Relaxed structures from a DFT study of the fcc Cu(111) / C2/m Al8Mo3(010) junction

They can include metastable forms and reference structures, such as a clean host or a free molecule. Learned potentials proposed many of the starting structures, and made any amorphous part.

The stack (Al56Cu80Mo21), relaxed in r2SCAN under constraints:
157
Lattice="9.1456 0 0 2.3506 9.7822 0 0 0 35" pbc="T T F"
Cu 4.073 0.44 6.5
Cu 6.507 1.052 6.5
Cu 8.94 1.663 6.5
Cu 2.228 2.275 6.5
Cu 4.661 2.886 6.5
Cu 7.094 3.497 6.5
Cu 9.528 4.109 6.5
Cu 2.815 4.72 6.5
Cu 5.249 5.332 6.5
Cu 7.682 5.943 6.5
Cu 10.115 6.554 6.5
Cu 3.403 7.166 6.5
Cu 5.836 7.777 6.5
Cu 8.27 8.389 6.5
Cu 10.703 9 6.5
Cu 3.991 9.611 6.5
Cu 7.89 0.597 8.556
Cu 1.178 1.208 8.556
Cu 3.611 1.82 8.556
Cu 6.045 2.431 8.556
Cu 8.478 3.042 8.556
Cu 1.766 3.654 8.556
Cu 4.199 4.265 8.556
Cu 6.632 4.877 8.556
Cu 9.066 5.488 8.556
Cu 2.353 6.099 8.556
Cu 4.787 6.711 8.556
Cu 7.22 7.322 8.556
Cu 9.653 7.934 8.556
Cu 2.941 8.545 8.556
Cu 5.374 9.156 8.556
Cu 7.808 9.768 8.556
Cu 0.167 0.117 10.621
Cu 2.599 0.723 10.63
Cu 5.022 1.337 10.615
Cu 7.438 1.966 10.599
Cu 0.716 2.571 10.567
Cu 3.133 3.192 10.558
Cu 5.567 3.805 10.558
Cu 7.996 4.434 10.573
Cu 1.291 5.038 10.597
Cu 3.728 5.646 10.593
Cu 6.175 6.262 10.595
Cu 8.619 6.887 10.621
Cu 1.909 7.483 10.617
Cu 4.345 8.09 10.628
Cu 6.791 8.698 10.652
Cu 9.217 9.3 10.651
Cu 8.825 1.488 12.622
Cu 2.075 2.116 12.593
Cu 4.488 2.736 12.56
Cu 6.925 3.373 12.58
Cu 9.358 3.94 12.574
Cu 2.673 4.553 12.613
Cu 5.13 5.183 12.6
Cu 7.575 5.837 12.632
Cu 6.419 0.891 12.708
Cu 10.023 6.427 12.665
Cu 3.306 7.018 12.671
Cu 5.735 7.645 12.69
Cu 10.62 8.84 12.733
Cu 4 0.28 12.776
Cu 8.176 8.267 12.779
Cu 3.912 9.443 12.758
Cu 5.783 2.34 14.583
Cu 8.213 2.845 14.613
Cu 1.541 3.5 14.632
Cu 4.078 4.116 14.643
Cu 6.582 4.763 14.649
Cu 9.025 5.292 14.628
Cu 1.023 1.099 14.707
Cu 3.385 1.747 14.666
Cu 2.321 5.877 14.684
Cu 4.73 6.5 14.68
Cu 7.828 0.425 14.848
Cu 7.097 7.175 14.785
Cu 9.534 7.719 14.862
Cu 2.82 8.328 14.89
Cu 5.296 9.021 14.998
Cu 7.762 9.692 15.06
Al 6.681 1.88 16.737
Al 9.321 2.805 16.754
Al 5.328 4.612 16.757
Al 7.944 5.55 16.751
Al 3.806 0.995 16.887
Mo 2.748 3.716 16.92
Al 1.618 6.438 16.872
Mo 1.13 0.043 17.029
Mo 4.324 7.397 17.018
Al 7.094 8.219 17.046
Al 9.822 9.004 17.028
Al 4.626 2.844 18.625
Al 9.986 4.585 18.624
Mo 5.676 0.375 18.742
Al 8.384 1.06 18.727
Al 1.963 1.944 18.66
Mo 7.304 3.713 18.695
Al 3.5 5.49 18.653
Al 6.217 6.369 18.727
Mo 8.924 7.056 18.745
Al 2.537 8.164 18.901
Al 5.261 9.05 18.911
Al 6.513 1.987 20.527
Al 9.185 2.854 20.518
Mo 2.73 3.716 20.538
Al 5.418 4.576 20.519
Al 8.091 5.442 20.529
Mo 1.089 0.386 20.557
Al 3.825 1.094 20.556
Al 1.634 6.338 20.554
Mo 4.365 7.043 20.556
Al 7.192 8.182 20.572
Al 9.759 9.031 20.574
Al 2.601 8.188 22.345
Al 5.206 9.025 22.347
Mo 5.659 0.383 22.367
Al 8.375 1.033 22.358
Al 1.945 1.971 22.364
Al 4.593 2.849 22.377
Mo 7.301 3.716 22.366
Al 10.011 4.582 22.377
Al 3.512 5.46 22.364
Al 6.228 6.399 22.357
Mo 8.945 7.048 22.366
Mo 1.075 0.378 24.182
Al 3.794 1.013 24.182
Al 6.517 1.956 24.182
Al 9.166 2.835 24.182
Mo 2.729 3.716 24.182
Al 5.437 4.597 24.182
Al 8.086 5.475 24.182
Al 1.664 6.419 24.182
Mo 4.382 7.054 24.182
Al 7.176 8.192 24.182
Al 9.778 9.022 24.182
Mo 5.648 0.378 26.001
Al 8.367 1.013 26.001
Al 1.945 1.956 26.001
Al 4.594 2.835 26.001
Mo 7.302 3.716 26.001
Al 10.01 4.597 26.001
Al 3.513 5.475 26.001
Al 6.236 6.419 26.001
Mo 8.955 7.054 26.001
Al 2.603 8.192 26.001
Al 5.205 9.022 26.001
Mo 1.075 0.378 27.819
Al 3.794 1.013 27.819
Al 6.517 1.956 27.819
Al 9.166 2.835 27.819
Mo 2.729 3.716 27.819
Al 5.437 4.597 27.819
Al 8.086 5.475 27.819
Al 1.664 6.419 27.819
Mo 4.382 7.054 27.819
Al 7.176 8.192 27.819
Al 9.778 9.022 27.819

The stack (Al56Cu80Mo21), relaxed in r2SCAN under constraints:
157
Lattice="9.1456 0 0 2.3506 9.7822 0 0 0 35" pbc="T T F"
Cu 4.073 0.44 6.5
Cu 6.507 1.052 6.5
Cu 8.94 1.663 6.5
Cu 2.228 2.275 6.5
Cu 4.661 2.886 6.5
Cu 7.094 3.497 6.5
Cu 9.528 4.109 6.5
Cu 2.815 4.72 6.5
Cu 5.249 5.332 6.5
Cu 7.682 5.943 6.5
Cu 10.115 6.554 6.5
Cu 3.403 7.166 6.5
Cu 5.836 7.777 6.5
Cu 8.27 8.389 6.5
Cu 10.703 9 6.5
Cu 3.991 9.611 6.5
Cu 7.89 0.597 8.556
Cu 1.178 1.208 8.556
Cu 3.611 1.82 8.556
Cu 6.045 2.431 8.556
Cu 8.478 3.042 8.556
Cu 1.766 3.654 8.556
Cu 4.199 4.265 8.556
Cu 6.632 4.877 8.556
Cu 9.066 5.488 8.556
Cu 2.353 6.099 8.556
Cu 4.787 6.711 8.556
Cu 7.22 7.322 8.556
Cu 9.653 7.934 8.556
Cu 2.941 8.545 8.556
Cu 5.374 9.156 8.556
Cu 7.808 9.768 8.556
Cu 0.139 0.115 10.622
Cu 2.572 0.732 10.596
Cu 5.004 1.353 10.598
Cu 7.432 1.959 10.592
Cu 0.714 2.568 10.569
Cu 3.16 3.189 10.566
Cu 5.589 3.814 10.567
Cu 8.031 4.431 10.569
Cu 1.308 5.049 10.587
Cu 3.743 5.663 10.589
Cu 6.18 6.274 10.589
Cu 8.622 6.879 10.619
Cu 1.907 7.482 10.645
Cu 6.773 8.694 10.642
Cu 9.216 9.297 10.635
Cu 4.343 8.078 10.65
Cu 8.805 1.481 12.635
Cu 2.105 2.131 12.603
Cu 4.559 2.764 12.614
Cu 7.015 3.375 12.578
Cu 9.447 3.943 12.581
Cu 2.74 4.577 12.565
Cu 5.157 5.203 12.593
Cu 7.559 5.827 12.619
Cu 3.938 0.297 12.676
Cu 6.363 0.889 12.668
Cu 9.972 6.424 12.704
Cu 8.135 8.254 12.739
Cu 3.865 9.449 12.692
Cu 3.256 7.03 12.769
Cu 5.698 7.652 12.759
Cu 10.575 8.83 12.775
Cu 7.356 2.027 14.637
Cu 5.69 3.818 14.637
Cu 8.165 4.472 14.615
Cu 1.451 4.975 14.586
Cu 2.511 0.817 14.69
Cu 4.919 1.44 14.691
Cu 0.653 2.557 14.657
Cu 3.159 3.2 14.65
Cu 3.851 5.567 14.67
Cu 6.219 6.214 14.71
Cu 0.147 0.141 14.789
Cu 8.564 6.886 14.85
Cu 6.779 8.767 14.898
Cu 9.213 9.377 14.87
Cu 4.301 8.074 15
Cu 1.838 7.402 15.054
Al 9.703 5.423 16.739
Al 8.441 1.747 16.753
Al 1.913 2.686 16.761
Al 7.066 4.488 16.756
Al 5.622 0.86 16.874
Mo 4.495 3.579 16.923
Al 3.434 6.308 16.889
Mo 6.111 7.257 17.031
Al 8.916 8.08 17.03
Al 2.498 8.865 17.044
Mo 5.269 9.687 17.022
Al 6.401 2.712 18.629
Al 2.615 4.455 18.627
Mo 7.463 0.242 18.75
Al 1.024 0.93 18.731
Al 3.742 1.808 18.659
Mo 9.082 3.585 18.697
Al 5.278 5.354 18.662
Al 8.003 6.24 18.729
Mo 10.712 6.925 18.745
Al 4.33 8.032 18.913
Al 7.055 8.917 18.904
Al 8.296 1.856 20.532
Al 1.823 2.723 20.522
Mo 4.512 3.582 20.542
Al 7.202 4.445 20.521
Al 9.874 5.312 20.53
Mo 2.876 0.256 20.56
Al 5.607 0.96 20.558
Al 3.416 6.205 20.559
Mo 6.152 6.912 20.56
Al 8.978 8.05 20.577
Al 2.4 8.899 20.575
Al 4.386 8.055 22.35
Al 6.991 8.893 22.349
Mo 7.442 0.251 22.37
Al 1.014 0.9 22.36
Al 3.729 1.838 22.368
Al 6.376 2.717 22.38
Mo 9.086 3.583 22.369
Al 2.648 4.45 22.38
Al 5.296 5.327 22.367
Al 8.012 6.265 22.362
Mo 10.728 6.916 22.37
Mo 2.859 0.245 24.185
Al 5.578 0.88 24.185
Al 8.301 1.823 24.185
Al 1.805 2.702 24.185
Mo 4.513 3.583 24.185
Al 7.22 4.464 24.185
Al 9.87 5.342 24.185
Al 3.447 6.286 24.185
Mo 6.166 6.921 24.185
Al 8.96 8.059 24.185
Al 2.416 8.889 24.185
Mo 7.432 0.245 26.004
Al 1.005 0.88 26.004
Al 3.728 1.823 26.004
Al 6.377 2.702 26.004
Mo 9.085 3.583 26.004
Al 2.648 4.464 26.004
Al 5.297 5.342 26.004
Al 8.02 6.286 26.004
Mo 10.739 6.921 26.004
Al 4.387 8.059 26.004
Al 6.989 8.889 26.004
Mo 2.859 0.245 27.823
Al 5.578 0.88 27.823
Al 8.301 1.823 27.823
Al 1.805 2.702 27.823
Mo 4.513 3.583 27.823
Al 7.22 4.464 27.823
Al 9.87 5.342 27.823
Al 3.447 6.286 27.823
Mo 6.166 6.921 27.823
Al 8.96 8.059 27.823
Al 2.416 8.889 27.823

The stack (Al56Cu79Mo21), relaxed in r2SCAN under constraints:
156
Lattice="9.1456 0 0 2.3506 9.7822 0 0 0 35" pbc="T T F"
Cu 4.073 0.44 6.5
Cu 6.507 1.052 6.5
Cu 8.94 1.663 6.5
Cu 2.228 2.275 6.5
Cu 4.661 2.886 6.5
Cu 7.094 3.497 6.5
Cu 9.528 4.109 6.5
Cu 2.815 4.72 6.5
Cu 5.249 5.332 6.5
Cu 7.682 5.943 6.5
Cu 10.115 6.554 6.5
Cu 3.403 7.166 6.5
Cu 5.836 7.777 6.5
Cu 8.27 8.389 6.5
Cu 10.703 9 6.5
Cu 3.991 9.611 6.5
Cu 7.89 0.597 8.556
Cu 1.178 1.208 8.556
Cu 3.611 1.82 8.556
Cu 6.045 2.431 8.556
Cu 8.478 3.042 8.556
Cu 1.766 3.654 8.556
Cu 4.199 4.265 8.556
Cu 6.632 4.877 8.556
Cu 9.066 5.488 8.556
Cu 2.353 6.099 8.556
Cu 4.787 6.711 8.556
Cu 7.22 7.322 8.556
Cu 9.653 7.934 8.556
Cu 2.941 8.545 8.556
Cu 5.374 9.156 8.556
Cu 7.808 9.768 8.556
Cu 0.144 0.122 10.619
Cu 2.559 0.745 10.584
Cu 4.984 1.359 10.557
Cu 7.428 1.964 10.559
Cu 0.689 2.6 10.566
Cu 3.136 3.219 10.581
Cu 5.577 3.809 10.594
Cu 8.017 4.421 10.604
Cu 1.313 5.042 10.625
Cu 3.753 5.656 10.63
Cu 6.18 6.257 10.626
Cu 8.626 6.855 10.639
Cu 1.905 7.459 10.621
Cu 4.347 8.094 10.634
Cu 6.79 8.672 10.614
Cu 9.212 9.274 10.604
Cu 6.359 0.889 12.541
Cu 2.04 2.154 12.547
Cu 3.931 0.273 12.584
Cu 8.819 1.516 12.604
Cu 4.492 2.729 12.595
Cu 6.975 3.32 12.607
Cu 9.413 3.969 12.657
Cu 2.715 4.595 12.694
Cu 5.153 5.164 12.68
Cu 7.563 5.794 12.687
Cu 9.999 6.419 12.738
Cu 3.291 7.056 12.698
Cu 5.731 7.621 12.723
Cu 10.614 8.809 12.681
Cu 3.864 9.506 12.744
Cu 8.175 8.204 12.753
Cu 7.709 0.481 14.506
Cu 3.302 1.624 14.52
Cu 5.847 2.23 14.592
Cu 7.63 9.668 14.635
Cu 8.38 2.848 14.662
Cu 1.685 3.432 14.713
Cu 6.59 4.616 14.709
Cu 8.979 5.305 14.748
Cu 4.624 6.504 14.737
Cu 4.151 4.038 14.761
Cu 2.244 5.967 14.764
Cu 5.275 9.015 14.756
Cu 7.049 7.101 14.973
Cu 2.836 8.525 14.969
Cu 9.502 7.838 15.081
Al 1.543 0.854 16.427
Al 6.81 2.696 16.733
Al 9.456 3.608 16.741
Al 10.377 9.708 16.75
Mo 4.174 1.804 16.849
Al 3.038 4.5 16.836
Al 7.517 8.821 16.862
Mo 5.725 5.436 16.973
Al 8.499 6.276 17.002
Al 2.073 7.075 17.004
Mo 4.884 7.866 16.997
Al 2.235 2.606 18.537
Al 3.316 0.032 18.577
Al 6.026 0.906 18.571
Mo 8.712 1.773 18.643
Al 4.91 3.543 18.615
Al 7.631 4.431 18.686
Mo 10.33 5.114 18.716
Mo 9.425 8.212 18.71
Al 3.001 8.926 18.659
Al 3.943 6.217 18.864
Al 6.662 7.105 18.871
Al 7.919 0.044 20.482
Al 1.443 0.915 20.473
Mo 4.133 1.77 20.485
Al 6.826 2.632 20.47
Al 9.501 3.497 20.487
Al 3.036 4.38 20.5
Mo 5.771 5.097 20.513
Al 8.595 6.24 20.535
Al 2.021 7.093 20.523
Mo 4.841 8.231 20.502
Al 7.57 8.942 20.498
Al 3.35 0.026 22.314
Al 5.997 0.904 22.329
Mo 8.707 1.772 22.319
Al 2.271 2.637 22.333
Al 4.915 3.515 22.317
Al 7.632 4.453 22.312
Mo 10.351 5.104 22.322
Al 4.003 6.242 22.294
Al 6.609 7.084 22.296
Mo 9.412 8.223 22.321
Al 2.986 8.871 22.311
Al 7.922 0.012 24.136
Al 1.426 0.89 24.136
Mo 4.134 1.771 24.136
Al 6.842 2.652 24.136
Al 9.491 3.531 24.136
Al 3.069 4.474 24.136
Mo 5.788 5.109 24.136
Al 8.581 6.248 24.136
Al 2.038 7.077 24.136
Mo 4.831 8.215 24.136
Al 7.55 8.85 24.136
Al 3.35 0.012 25.955
Al 5.999 0.89 25.955
Mo 8.707 1.771 25.955
Al 2.269 2.652 25.955
Al 4.918 3.531 25.955
Al 7.642 4.474 25.955
Mo 10.36 5.109 25.955
Al 4.008 6.248 25.955
Al 6.61 7.077 25.955
Mo 9.404 8.215 25.955
Al 2.977 8.85 25.955
Al 7.922 0.012 27.773
Al 1.426 0.89 27.773
Mo 4.134 1.771 27.773
Al 6.842 2.652 27.773
Al 9.491 3.531 27.773
Al 3.069 4.474 27.773
Mo 5.788 5.109 27.773
Al 8.581 6.248 27.773
Al 2.038 7.077 27.773
Mo 4.831 8.215 27.773
Al 7.55 8.85 27.773

The stack (Al56Cu75Mo21), relaxed in r2SCAN under constraints:
152
Lattice="9.1456 0 0 2.3506 9.7822 0 0 0 35" pbc="T T F"
Cu 4.073 0.44 6.5
Cu 6.507 1.052 6.5
Cu 8.94 1.663 6.5
Cu 2.228 2.275 6.5
Cu 4.661 2.886 6.5
Cu 7.094 3.497 6.5
Cu 9.528 4.109 6.5
Cu 2.815 4.72 6.5
Cu 5.249 5.332 6.5
Cu 7.682 5.943 6.5
Cu 10.115 6.554 6.5
Cu 3.403 7.166 6.5
Cu 5.836 7.777 6.5
Cu 8.27 8.389 6.5
Cu 10.703 9 6.5
Cu 3.991 9.611 6.5
Cu 7.89 0.597 8.556
Cu 1.178 1.208 8.556
Cu 3.611 1.82 8.556
Cu 6.045 2.431 8.556
Cu 8.478 3.042 8.556
Cu 1.766 3.654 8.556
Cu 4.199 4.265 8.556
Cu 6.632 4.877 8.556
Cu 9.066 5.488 8.556
Cu 2.353 6.099 8.556
Cu 4.787 6.711 8.556
Cu 7.22 7.322 8.556
Cu 9.653 7.934 8.556
Cu 2.941 8.545 8.556
Cu 5.374 9.156 8.556
Cu 7.808 9.768 8.556
Cu 8.579 6.862 10.547
Cu 0.163 0.146 10.609
Cu 2.591 0.773 10.64
Cu 5.002 1.397 10.627
Cu 7.455 1.994 10.64
Cu 8.021 4.418 10.6
Cu 1.31 5.02 10.576
Cu 3.714 5.622 10.552
Cu 6.14 6.259 10.554
Cu 1.887 7.458 10.565
Cu 4.336 8.078 10.558
Cu 6.789 8.719 10.598
Cu 9.233 9.32 10.577
Cu 0.754 2.556 10.665
Cu 3.178 3.177 10.688
Cu 5.599 3.796 10.685
Cu 6.393 0.88 12.599
Cu 9.417 3.986 12.596
Cu 5.022 5.279 12.586
Cu 7.439 5.854 12.569
Cu 9.883 6.413 12.581
Cu 3.252 7.011 12.582
Cu 5.755 7.661 12.591
Cu 8.274 8.236 12.604
Cu 10.705 8.797 12.596
Cu 3.976 9.387 12.596
Cu 4.007 0.277 12.67
Cu 2.645 4.613 12.658
Cu 8.79 1.455 12.767
Cu 7.036 3.411 12.783
Cu 2.108 2.11 12.929
Cu 4.559 2.773 12.931
Cu 8.565 5.316 14.559
Cu 1.968 6.26 14.594
Cu 7.034 8.418 14.608
Cu 9.586 9.368 14.577
Cu 1.031 0.471 14.686
Cu 6.344 2.028 14.703
Cu 9.435 2.865 14.703
Cu 5.632 4.436 14.68
Cu 4.502 7.331 14.659
Cu 3.741 1.239 14.874
Cu 2.905 3.661 14.87
Al 6.5 6.392 15.998
Al 2.5 8.286 15.991
Al 3.803 5.565 16.147
Al 5.193 9.113 16.146
Al 5.647 0.236 16.323
Al 10.145 4.666 16.317
Mo 9.071 7.34 16.253
Mo 8.295 1.174 16.421
Mo 7.499 3.728 16.419
Al 1.917 2.029 16.498
Al 4.731 2.873 16.496
Al 8.276 5.608 18.048
Al 1.835 6.52 18
Al 7.164 8.162 18
Al 9.871 9.072 18.046
Al 1.045 0.154 18.1
Mo 3.768 0.878 18.103
Mo 2.88 4.021 18.103
Al 5.604 4.744 18.102
Mo 4.5 7.34 18.081
Al 6.571 2.015 18.304
Al 9.223 2.886 18.304
Al 5.627 0.173 19.92
Mo 8.363 0.874 19.937
Al 2.038 2.021 19.932
Al 4.61 2.879 19.932
Mo 7.432 4.026 19.938
Al 10.169 4.728 19.921
Al 3.713 5.611 19.913
Al 6.376 6.488 19.925
Mo 9.073 7.342 19.917
Al 2.624 8.195 19.924
Al 5.287 9.071 19.913
Al 1.08 0.25 21.743
Mo 3.794 0.892 21.741
Al 6.591 2.029 21.721
Al 9.205 2.872 21.722
Mo 2.856 4.009 21.741
Al 5.57 4.651 21.744
Al 8.294 5.595 21.752
Al 1.791 6.469 21.764
Mo 4.501 7.341 21.751
Al 7.21 8.214 21.764
Al 9.853 9.089 21.752
Al 5.658 0.263 23.565
Mo 8.377 0.898 23.565
Al 2.024 2.036 23.565
Al 4.627 2.866 23.565
Mo 7.42 4.004 23.565
Al 10.139 4.639 23.565
Al 3.716 5.582 23.565
Al 6.366 6.461 23.565
Mo 9.074 7.342 23.565
Al 2.636 8.223 23.565
Al 5.285 9.102 23.565
Al 1.085 0.263 25.383
Mo 3.804 0.898 25.383
Al 6.597 2.036 25.383
Al 9.199 2.866 25.383
Mo 2.847 4.004 25.383
Al 5.566 4.639 25.383
Al 8.289 5.582 25.383
Al 1.793 6.461 25.383
Mo 4.501 7.342 25.383
Al 7.209 8.223 25.383
Al 9.858 9.102 25.383
Al 5.658 0.263 27.202
Mo 8.377 0.898 27.202
Al 2.024 2.036 27.202
Al 4.627 2.866 27.202
Mo 7.42 4.004 27.202
Al 10.139 4.639 27.202
Al 3.716 5.582 27.202
Al 6.366 6.461 27.202
Mo 9.074 7.342 27.202
Al 2.636 8.223 27.202
Al 5.285 9.102 27.202

The stack (Al56Cu78Mo21), relaxed in r2SCAN under constraints:
155
Lattice="9.1456 0 0 2.3506 9.7822 0 0 0 35" pbc="T T F"
Cu 4.073 0.44 6.5
Cu 6.507 1.052 6.5
Cu 8.94 1.663 6.5
Cu 2.228 2.275 6.5
Cu 4.661 2.886 6.5
Cu 7.094 3.497 6.5
Cu 9.528 4.109 6.5
Cu 2.815 4.72 6.5
Cu 5.249 5.332 6.5
Cu 7.682 5.943 6.5
Cu 10.115 6.554 6.5
Cu 3.403 7.166 6.5
Cu 5.836 7.777 6.5
Cu 8.27 8.389 6.5
Cu 10.703 9 6.5
Cu 3.991 9.611 6.5
Cu 7.89 0.597 8.556
Cu 1.178 1.208 8.556
Cu 3.611 1.82 8.556
Cu 6.045 2.431 8.556
Cu 8.478 3.042 8.556
Cu 1.766 3.654 8.556
Cu 4.199 4.265 8.556
Cu 6.632 4.877 8.556
Cu 9.066 5.488 8.556
Cu 2.353 6.099 8.556
Cu 4.787 6.711 8.556
Cu 7.22 7.322 8.556
Cu 9.653 7.934 8.556
Cu 2.941 8.545 8.556
Cu 5.374 9.156 8.556
Cu 7.808 9.768 8.556
Cu 0.148 0.129 10.634
Cu 2.571 0.75 10.604
Cu 5.025 1.37 10.594
Cu 7.469 1.965 10.608
Cu 0.731 2.577 10.637
Cu 3.171 3.205 10.604
Cu 5.611 3.815 10.61
Cu 8.044 4.399 10.613
Cu 1.322 5.007 10.591
Cu 3.751 5.654 10.615
Cu 6.184 6.254 10.571
Cu 8.631 6.86 10.568
Cu 1.897 7.479 10.6
Cu 4.307 8.11 10.598
Cu 6.754 8.717 10.555
Cu 9.225 9.312 10.593
Cu 8.128 8.276 12.543
Cu 3.967 0.338 12.62
Cu 6.437 0.905 12.637
Cu 2.165 2.117 12.64
Cu 4.564 2.754 12.642
Cu 7.598 5.799 12.589
Cu 10.045 6.37 12.605
Cu 5.683 7.645 12.566
Cu 8.881 1.447 12.711
Cu 6.993 3.326 12.683
Cu 9.421 3.942 12.739
Cu 2.701 4.614 12.684
Cu 5.139 5.213 12.659
Cu 3.268 7.065 12.658
Cu 10.594 8.812 12.737
Cu 3.897 9.459 12.773
Cu 8.743 7.003 14.493
Cu 6.717 8.678 14.522
Cu 6.256 6.346 14.591
Cu 5.116 1.382 14.701
Cu 0.859 2.463 14.7
Cu 3.155 3.243 14.68
Cu 5.519 3.85 14.722
Cu 3.767 5.879 14.739
Cu 9.178 9.318 14.735
Cu 7.597 1.927 14.757
Cu 7.935 4.483 14.754
Cu 1.258 5.158 14.838
Cu 2.661 0.657 14.869
Cu 2.563 9.547 14.997
Al 10.779 7.386 16.229
Al 4.534 8.2 16.319
Al 8.107 6.407 16.649
Al 9.303 3.767 16.664
Al 2.875 4.678 16.697
Al 6.544 2.933 16.772
Mo 5.524 5.511 16.824
Mo 7.134 9.391 16.848
Al 7.571 0.379 16.891
Al 1.188 1.149 16.883
Mo 3.895 2.027 16.914
Al 3.634 6.523 18.403
Al 6.246 7.434 18.431
Mo 2.586 8.933 18.443
Al 7.391 4.735 18.542
Mo 10.087 5.624 18.51
Al 9.036 8.262 18.477
Mo 8.464 2.27 18.628
Al 2.006 2.969 18.609
Al 4.719 3.861 18.579
Al 2.966 0.272 18.698
Al 5.696 1.185 18.77
Al 8.215 6.516 20.332
Al 10.888 7.379 20.306
Al 7.641 0.292 20.368
Al 1.057 1.151 20.404
Mo 3.869 2.292 20.413
Al 6.612 2.988 20.424
Al 9.306 3.912 20.38
Al 2.821 4.792 20.354
Mo 5.523 5.643 20.376
Al 4.417 8.25 20.355
Mo 7.159 8.956 20.36
Al 3.039 0.318 22.164
Al 5.645 1.151 22.18
Mo 8.453 2.295 22.202
Al 2.019 2.953 22.19
Al 4.731 3.899 22.198
Al 7.387 4.778 22.202
Mo 10.097 5.65 22.189
Al 3.656 6.512 22.199
Al 6.306 7.389 22.182
Al 9.025 8.318 22.174
Mo 2.59 8.965 22.179
Al 7.62 0.333 24.006
Al 1.076 1.163 24.006
Mo 3.87 2.301 24.006
Al 6.588 2.936 24.006
Al 9.312 3.879 24.006
Al 2.815 4.758 24.006
Mo 5.523 5.639 24.006
Al 8.231 6.52 24.006
Al 10.88 7.399 24.006
Al 4.458 8.342 24.006
Mo 7.177 8.977 24.006
Al 3.047 0.333 25.825
Al 5.649 1.163 25.825
Mo 8.442 2.301 25.825
Al 2.016 2.936 25.825
Al 4.739 3.879 25.825
Al 7.388 4.758 25.825
Mo 10.096 5.639 25.825
Al 3.658 6.52 25.825
Al 6.307 7.399 25.825
Al 9.031 8.342 25.825
Mo 2.604 8.977 25.825
Al 7.62 0.333 27.643
Al 1.076 1.163 27.643
Mo 3.87 2.301 27.643
Al 6.588 2.936 27.643
Al 9.312 3.879 27.643
Al 2.815 4.758 27.643
Mo 5.523 5.639 27.643
Al 8.231 6.52 27.643
Al 10.88 7.399 27.643
Al 4.458 8.342 27.643
Mo 7.177 8.977 27.643
